Relaxed structures: amorphous La75Nb25 oxide

A learned potential made each cell by melting and quenching, and DFT then relaxed it at 0 K.

A cell of the glass, with its volume free (La27Nb9O63), relaxed in r2SCAN+rVV10:
99
Lattice="11.591 0 0 0 11.591 0 0 0 11.591" pbc="T T T"
La 4.055 4.562 0.043
O 1.747 6.292 0.014
O 8.957 10.008 0.076
O 8.179 1.558 0.19
La 6.956 8.613 0.427
La 3.035 8.259 0.531
O 1.288 10.091 0.675
La 10.684 8.315 1.167
O 8.517 7.143 1.331
O 4.673 9.702 1.438
O 2.446 0.939 1.457
O 2.06 3.921 1.523
O 3.535 6.337 1.809
O 11.444 1.468 1.904
La 6.872 2.569 1.948
O 8.567 4.241 1.898
Nb 1.503 5.722 1.88
O 5.461 0.631 1.969
Nb 0.808 11.432 2.054
O 11.226 5.508 2.246
O 1.23 7.694 2.303
O 4.871 3.789 2.361
O 10.803 10.449 2.398
O 7.224 9.911 2.741
Nb 5.476 10.507 2.955
La 10.599 3.293 3.168
O 8.7 1.735 3.391
La 3.41 2.098 3.401
La 8.544 6.069 3.425
O 9.98 7.98 3.55
La 4.43 5.769 3.793
O 1.539 11.36 3.77
O 1.964 5.514 3.895
La 9.206 10.09 4.11
O 4.859 9.12 4.191
O 4.632 0.098 4.282
O 1.216 2.674 4.323
O 6.613 6.373 4.455
La 0.281 7.099 4.582
O 6.271 2.614 4.841
O 8.832 3.968 4.902
O 11.344 4.791 5.136
Nb 8.087 2.108 5.157
O 3.527 3.894 5.298
La 3.009 10.187 5.331
O 7.585 0.222 5.418
Nb 1.641 4.224 5.598
O 10.92 10.293 5.796
La 0.624 0.865 5.856
O 9.946 1.567 6.005
O 1.663 8.409 5.967
O 4.485 6.575 6.075
O 3.045 0.985 6.223
La 6.217 8.262 6.151
O 8.373 8.989 6.184
La 5.376 0.753 6.485
La 5.866 4.561 6.575
O 10.816 7.531 6.7
O 0.911 2.988 7.025
La 10.059 3.864 6.987
O 1.727 5.524 6.981
O 4.197 9.647 7.149
O 7.821 2.746 7.161
Nb 0.197 9.103 7.176
La 8.876 11.055 7.297
O 1.263 10.796 7.5
O 7.084 6.282 7.726
O 6.59 10.514 7.72
O 5.157 2.781 7.817
La 3.206 7.312 7.757
La 2.954 2.353 8.423
La 9.158 7.511 8.431
O 10.436 9.662 8.511
O 9.937 5.365 8.648
O 5.446 8.103 8.734
O 1.17 8.246 8.71
O 4.581 5.443 8.766
O 4.703 0.403 8.935
Nb 5.169 10.085 8.987
O 8.466 0.505 9.356
La 6.734 2.322 9.524
Nb 6.096 6.316 9.527
La 0.553 5.686 9.637
La 1.125 10.529 9.835
O 2.174 0.971 10.119
O 2.292 3.881 10.105
O 3.467 9.745 10.129
O 6.871 4.631 10.239
O 7.7 7.273 10.244
O 6.149 10.342 10.578
O 10.982 0.472 10.849
O 10.593 7.103 10.753
O 11.016 4.103 10.938
Nb 9.164 0.167 11.041
O 5.13 2.442 11.194
O 5.135 6.877 11.167
La 9.067 5.32 11.352
La 4.169 0.294 11.513
La 0.897 2.469 11.479

A cell of the glass, with its volume free (La27Nb9O63), relaxed in r2SCAN+rVV10:
99
Lattice="11.6541 0 0 0 11.6541 0 0 0 11.6541" pbc="T T T"
O 8.343 3.907 0.317
La 8.601 8.039 0.726
O 3.518 10.034 0.893
O 9.559 10.2 0.94
La 6.599 2.208 0.981
O 4.683 4.087 1.01
O 9.79 6.08 0.95
O 6.97 6.243 0.955
O 9.322 1.051 1.141
O 4.277 1.112 1.174
La 11.18 2.886 1.161
O 3.259 6.598 1.179
La 1.785 8.294 1.299
O 0.395 0.615 1.509
O 6.821 11.6 1.602
O 1.555 3.774 1.895
Nb 8.523 4.993 2.005
La 5.107 6.097 2.392
Nb 8.55 11.081 2.393
O 7.862 9.306 2.619
O 7.152 3.761 2.688
La 3.563 2.792 2.838
O 10.03 4.109 2.828
O 0.718 9.799 2.779
La 4.576 11.024 2.803
O 0.567 7.048 2.927
Nb 0.705 11.56 3.312
O 2.521 0.443 3.382
O 8.032 6.277 3.361
O 10.203 11.292 3.374
La 0.395 5.031 3.809
O 3.033 8.594 3.809
O 5.503 1.334 4.027
O 4.725 4.501 4.083
O 0.011 1.618 4.288
O 7.802 11.44 4.272
O 5.479 7.269 4.528
O 2.187 3.288 4.732
La 0.454 8.399 4.766
La 7.568 8.471 4.791
La 7.06 4.632 5.021
O 5.38 9.867 5.091
Nb 4.102 8.423 5.284
O 0.661 10.808 5.254
Nb 6.76 1.036 5.429
O 1.812 6.145 5.513
O 9.808 9.03 5.57
O 7.843 2.481 5.664
O 10.957 6.384 5.675
La 9.95 11.423 5.735
Nb 0.935 2.263 5.82
La 3.631 4.714 6.112
O 7.848 6.467 6.218
O 0.161 3.839 6.36
O 3.191 9.546 6.66
O 4.084 7.074 6.755
O 7.889 0.023 6.91
O 5.518 1.198 6.896
O 5.719 4.536 7.019
O 11.458 1.165 7.092
O 2.343 1.802 7.103
Nb 0.659 5.84 7.122
La 9.617 7.354 7.307
O 7.244 8.852 7.35
La 1.556 11.042 7.544
La 5.374 10.524 7.574
O 0.723 7.639 7.791
La 6.2 6.749 7.923
O 2.019 4.936 8.081
O 10.82 5.451 8.245
O 10.988 9.929 8.32
La 7.889 1.806 8.723
La 4.198 2.255 8.785
La 3.025 7.622 8.903
La 0.232 2.882 9.002
La 8.467 9.893 9.079
O 4.927 8.851 9.189
O 9.636 3.054 9.29
O 3.763 0.116 9.403
O 7.745 6.014 9.428
O 1.856 9.693 9.364
O 6.665 11.384 9.385
O 4.239 5.75 9.844
Nb 0.119 8.859 9.781
O 10.013 7.98 9.951
O 9.332 0.176 10.127
O 6.195 2.644 10.165
O 2.567 2.587 10.341
La 9.769 5.272 10.359
O 1.164 7.422 10.624
O 0.1 1.166 10.716
La 6.149 4.976 10.813
O 7.306 9.067 10.883
O 0.166 4.16 10.988
La 5.422 10.272 10.987
O 0.033 10.064 11.26
La 2.404 0.43 11.404
La 2.482 4.817 11.442
Nb 10.451 0.014 11.572

A cell of the glass, with its volume free (La27Nb9O63), relaxed in r2SCAN+rVV10:
99
Lattice="11.6637 0 0 0 11.6637 0 0 0 11.6637" pbc="T T T"
La 8.475 5.945 0.081
O 9.393 2.066 0.257
O 0.048 9.879 0.438
O 5.368 5.336 0.957
O 0.047 3.641 1.24
O 4.333 10.442 1.168
O 5.123 2.244 1.406
La 6.443 9.228 1.643
La 7.334 1.798 1.797
O 2.463 6.15 1.792
O 7.754 11.161 1.774
La 3.261 3.722 1.946
O 7.414 6.989 1.879
O 2.203 1.725 2.196
O 9.537 5.689 2.185
O 10.049 8.443 2.219
La 0.183 5.956 2.301
Nb 6.05 5.703 2.643
La 0.627 9.821 2.736
O 7.144 4.119 2.791
La 3.815 0.288 2.927
La 0.252 2.176 3.234
O 5.229 7.429 3.214
O 11.104 0.027 3.264
Nb 8.942 7.169 3.283
O 4.662 4.829 3.66
La 9.042 10.803 3.674
O 1.048 4.476 3.815
O 7.907 8.751 3.757
O 0.981 7.787 3.91
O 5.926 10.645 3.919
O 2.148 10.857 4.041
O 7.746 1.35 4.18
La 3.093 6.69 4.173
O 7.473 6.201 4.543
O 5.058 1.543 4.59
O 10.254 6.761 4.637
La 6.501 3.616 5.131
O 1.821 2.035 5.23
O 10.872 9.565 5.194
Nb 6.41 0.245 5.272
O 3.787 8.468 5.354
La 6.09 8.482 5.358
O 10.79 2.187 5.553
Nb 0.268 7.969 5.793
O 8.146 11.06 5.917
La 0.757 11.63 5.934
La 0.598 4.015 6.143
O 1.468 6.423 6.211
O 4.74 4.196 6.334
La 3.667 2.054 6.568
La 8.832 6.248 6.563
O 5.355 10.873 6.585
O 6.586 1.609 6.75
La 9.134 1.523 6.913
O 1.188 9.207 6.857
O 8.035 3.938 7.236
O 10.679 7.543 7.212
O 7.733 8.2 7.188
La 3.449 9.539 7.343
O 2.45 0.163 7.595
O 4.953 7.643 7.59
La 9.504 9.716 7.625
O 2.231 3.576 7.694
O 10.929 11.522 7.807
O 10.477 4.737 7.861
La 3.697 5.603 7.862
O 8.214 0.018 8.732
La 5.907 0.392 8.727
Nb 8.828 4.238 8.969
O 4.584 2.268 9.059
O 8.436 6.142 9.082
O 9.492 2.315 9.243
La 11.606 6.319 9.343
La 6.368 7.749 9.309
O 2.154 6.444 9.409
O 4.961 10.013 9.388
O 5.126 5.781 9.741
O 10.813 8.859 9.693
La 2.322 2.349 9.772
La 0.617 10.863 9.932
O 0.692 3.96 10.164
O 7.611 4.04 10.428
Nb 8.82 0.835 10.454
O 10.047 4.629 10.608
O 2.919 11.6 10.556
O 0.226 1.412 10.721
O 2.425 8.943 10.747
O 7.01 1.071 10.893
La 5.463 3.458 10.867
O 9.714 10.951 10.877
Nb 3.873 10.016 11.022
Nb 11.109 3.09 11.24
O 3.246 3.924 11.295
La 3.452 6.567 11.345
O 5.122 8.354 11.391
O 8.327 8.436 11.368
Nb 10.208 8.839 11.513
O 10.79 7.034 11.617

A cell of the glass, with its volume free (La27Nb9O63), relaxed in r2SCAN+rVV10:
99
Lattice="11.643 0 0 0 11.643 0 0 0 11.643" pbc="T T T"
O 0.205 0.94 0.016
O 2.789 2.546 0.081
O 6.949 8.16 0.052
O 1.738 8.646 0.136
O 10.563 9.856 0.099
O 6.556 5.687 0.198
Nb 4.473 1.828 0.364
O 9.799 7.077 0.491
O 7.627 1.547 0.763
O 4.537 8.669 0.908
La 2.197 4.52 1.327
O 3.94 6.242 1.251
Nb 5.81 7.045 1.295
O 6.871 10.716 1.307
La 8.744 9.092 1.36
O 9.481 4.156 1.478
Nb 2.746 7.956 1.514
La 0.706 10.885 1.524
O 3.963 0.322 1.553
La 7.089 3.8 1.553
O 9.59 0.062 1.95
O 4.959 2.783 2.034
Nb 7.69 0.482 2.308
O 1.387 6.806 2.253
La 10.722 6.176 2.531
O 6.595 8.4 2.536
O 2.399 9.513 2.55
O 0.276 4.202 2.782
O 6.361 5.894 2.811
La 10.616 2.279 2.876
La 4.886 10.075 2.959
O 1.107 0.978 3.064
O 8.238 2.146 3.334
O 9.456 8.074 3.419
O 6.152 0.479 3.541
O 2.922 3.949 3.483
La 3.594 1.617 3.568
O 3.812 7.671 3.568
O 11.551 9.928 3.906
O 8.415 10.568 3.977
La 4.409 5.477 4.246
La 7.24 7.764 4.535
La 1.819 8.36 4.706
Nb 9.843 9.676 4.716
O 3.282 10.85 4.801
O 0.159 6.641 5.005
La 1.071 4.173 5.131
O 11.02 2.258 5.198
O 5.918 3.834 5.279
La 0.953 0.308 5.361
La 7.151 1.725 5.402
O 5.7 9.449 5.418
O 2.373 2.129 5.572
O 6.014 6.367 5.914
O 9.007 8.463 6.005
O 5.03 0.874 6.094
O 10.279 10.808 6.235
O 3.067 4.951 6.357
O 8.642 5.007 6.438
Nb 4.463 10.745 6.41
O 3.374 8.554 6.67
O 0.9 9.568 6.72
Nb 6.858 4.833 6.811
La 4 2.924 6.994
La 10.555 6.699 7.065
O 11.626 4.601 7.204
O 8.174 1.065 7.281
O 6.435 3.162 7.637
O 0.519 0.696 7.681
La 10.344 2.311 7.685
La 5.428 7.842 7.694
O 3.072 10.94 7.698
O 5.687 10.336 7.888
La 8.151 10.383 7.911
Nb 11.364 10.482 8.035
Nb 2.381 9.003 8.267
O 6.501 5.771 8.422
O 1.304 7.431 8.502
O 10.319 8.946 8.508
O 2.918 3.036 8.906
La 1.572 4.886 8.863
O 10.087 11.614 8.903
O 7.19 8.461 9.014
O 10.11 6.091 9.383
O 3.849 8.622 9.356
O 1.093 10.131 9.369
La 6.848 1.853 9.543
O 0.184 3 9.486
La 1.702 1.266 9.794
O 9.018 2.657 9.878
O 7.57 11.247 10.03
La 7.925 6.676 10.167
O 4.772 0.62 10.516
La 11.449 7.939 10.594
La 5.684 10.026 10.652
La 10.425 4.269 10.921
La 9.626 0.465 11.122
O 5.763 3.029 11.218
O 0.85 5.411 11.163

A cell of the glass, with its volume free (La27Nb9O63), relaxed in r2SCAN+rVV10:
99
Lattice="11.6408 0 0 0 11.6408 0 0 0 11.6408" pbc="T T T"
Nb 9.114 1.979 0.072
O 9.407 11.559 0.073
La 0.372 11.635 0.281
O 4.22 3.609 0.497
La 11.433 4.558 0.566
O 11.201 6.928 0.85
O 4.985 9.83 0.906
La 6.87 11.3 0.879
O 2.15 1.472 1.211
O 10.698 2.077 1.175
O 7.615 6.363 1.18
O 1.875 5.099 1.35
La 6.263 4.121 1.384
O 7.98 2.03 1.609
O 8.109 9.408 1.856
La 5.824 7.9 2.009
La 3.222 10.903 2.043
La 1.643 7.413 2.123
O 1.07 10.043 2.121
La 9.443 7.348 2.254
La 2.879 3.166 2.497
O 10.353 4.793 2.549
O 4.981 5.845 2.616
O 3.604 8.724 3.144
O 5.262 3.075 3.192
O 6.558 11.225 3.164
La 9.629 2.396 3.434
O 9.49 0.028 3.649
O 11.423 6.909 3.738
Nb 8.179 10.124 3.729
O 2.035 0.936 3.89
O 9.843 9.104 3.95
O 0.961 3.781 4.066
O 7.093 8.501 4.108
La 0.126 10.95 4.141
Nb 11.299 5.115 4.348
O 2.561 6.694 4.544
La 5.973 1.319 4.562
La 4.474 5.182 4.729
O 9.647 4.333 4.844
Nb 3.186 8.472 4.977
O 8.008 2.11 5.125
O 11.34 1.567 5.211
O 3.382 2.929 5.198
O 1.473 9.126 5.256
Nb 1.63 2.054 5.475
O 4.081 10.283 5.457
O 7.773 10.72 5.599
La 10.713 8.194 6.022
O 4.51 7.635 6.135
O 11.3 5.799 6.168
O 10.953 10.622 6.347
O 6.094 5.408 6.431
La 6.716 8.761 6.431
La 9.316 0.701 6.475
O 8.639 7.372 6.48
O 5.184 0.988 6.647
La 8.402 5.134 6.589
O 2.143 0.636 6.687
O 1.325 3.352 6.903
O 3.543 5.179 6.959
Nb 3.943 11.134 7.191
La 1.519 6.005 7.597
La 4.169 3.014 7.699
O 9.615 2.876 7.891
Nb 4.912 6.301 7.936
O 0.374 8.124 8.039
O 5.435 10.226 7.962
O 2.818 10.009 8.249
La 0.676 10.718 8.231
O 6.774 2.797 8.341
O 6.243 7.547 8.476
O 9.078 10.742 8.465
O 4.025 0.809 8.772
O 3.381 7.026 8.867
La 6.438 0.425 9.024
La 0.334 3.037 8.95
O 8.421 5.197 8.975
O 5.238 5.018 9.217
Nb 8.315 3.314 9.252
O 2.717 3.47 9.503
O 0.791 1.008 9.819
O 0.666 5.428 9.85
O 8.435 1.372 9.963
Nb 9.163 10.168 10.204
O 11.21 10.084 10.3
La 7.339 6.768 10.439
La 0.096 7.738 10.357
O 9.265 8.278 10.408
La 3.965 9.107 10.437
O 7.275 10.158 10.468
O 10.172 3.239 10.572
La 3.38 1.586 10.843
La 3.324 5.474 10.924
O 5.587 0.89 11.094
O 7.808 3.566 11.175
O 5.202 7.127 11.351
O 2.639 10.837 11.41
O 2.259 7.754 11.508

A cell of the glass, with its volume free (La27Nb9O63), relaxed in r2SCAN+rVV10:
99
Lattice="11.4722 0 0 0 11.4722 0 0 0 11.4722" pbc="T T T"
O 3.142 1.764 0.062
O 10.097 5.087 0.068
Nb 0.355 6.296 0.132
O 1.493 7.816 0.086
O 2.837 10.464 0.064
O 4.271 5.19 0.182
O 1.423 4.819 0.389
O 6.556 6.949 0.413
O 7.437 4.5 0.985
Nb 7.041 2.549 1.111
Nb 6.284 8.825 1.14
La 10.093 1.248 1.174
O 5.068 10.249 1.437
O 1.017 0.471 1.592
O 6.976 0.704 1.58
La 2.975 8.737 1.848
La 10.151 9.052 1.899
La 1.902 3.152 2.044
O 11.08 6.615 2.094
La 5.536 5.421 2.195
La 9.389 4.784 2.336
O 7.707 9.127 2.342
O 5.691 2.997 2.488
O 5.282 7.838 2.588
O 11.182 2.956 2.756
O 0.719 9.125 2.835
O 8.426 2.616 2.887
O 10.093 11.32 3.03
La 4.741 0.611 3.158
O 3.334 4.599 3.308
O 7.584 5.749 3.508
O 3.143 10.341 3.521
O 2.64 1.681 3.663
O 2.701 7.366 3.878
La 1.04 11.227 3.858
La 0.347 7.322 4.321
La 8.151 10.956 4.277
O 9.458 8.567 4.408
La 6.957 7.755 4.459
La 6.866 3.424 4.731
O 5.85 10.686 4.651
Nb 3.212 5.738 4.808
O 5.209 5.934 4.799
La 10.333 2.284 4.868
O 5.109 1.968 5.203
O 1.349 5.273 5.159
O 9.345 4.329 5.321
La 3.585 9.188 5.528
O 0.83 9.359 5.819
O 7.949 1.432 5.863
O 0.774 1.667 5.863
La 2.911 2.496 5.902
O 10.162 11.455 5.98
O 3.567 4.65 6.496
O 3.024 7.142 6.46
O 5.58 8.399 6.543
O 3.069 11.415 6.463
O 7.983 6.982 6.587
O 7.98 10.2 6.639
O 10.622 6.404 6.733
La 9.947 8.796 6.664
Nb 8.93 5.402 6.843
La 5.432 0.383 6.896
O 7.144 4.392 6.888
La 5.342 6.092 7.258
La 0.837 11.293 7.313
Nb 8.877 0.532 7.436
La 1.478 5.869 7.67
O 9.652 2.133 8.014
O 4.843 2.155 8.329
La 6.775 9.229 8.468
O 7.293 0.54 8.571
O 1.598 3.716 8.572
O 10.002 10.781 8.561
O 9.028 4.873 8.697
O 0.439 8.896 8.864
O 9.022 8.385 9.004
O 4.7 10.317 8.974
La 7.132 3.015 9.078
O 3.54 6.62 9.206
O 6.386 7.118 9.253
O 5.598 4.76 9.433
O 1.564 11.414 9.499
La 10.975 3.607 9.73
O 0.201 6.022 9.715
La 2.771 9.046 9.698
La 3.64 3.463 9.824
Nb 10.442 9.334 9.913
La 8.449 6.418 10.481
Nb 4.955 6.494 10.498
La 5.308 0.034 10.904
O 6.89 9.658 10.989
O 0.332 1.976 11.097
O 5.855 2.363 11.059
Nb 1.714 0.557 11.298
O 8.587 2.41 11.251
O 10.153 7.902 11.257
O 4.396 8.177 11.27
O 10.557 10.543 11.372
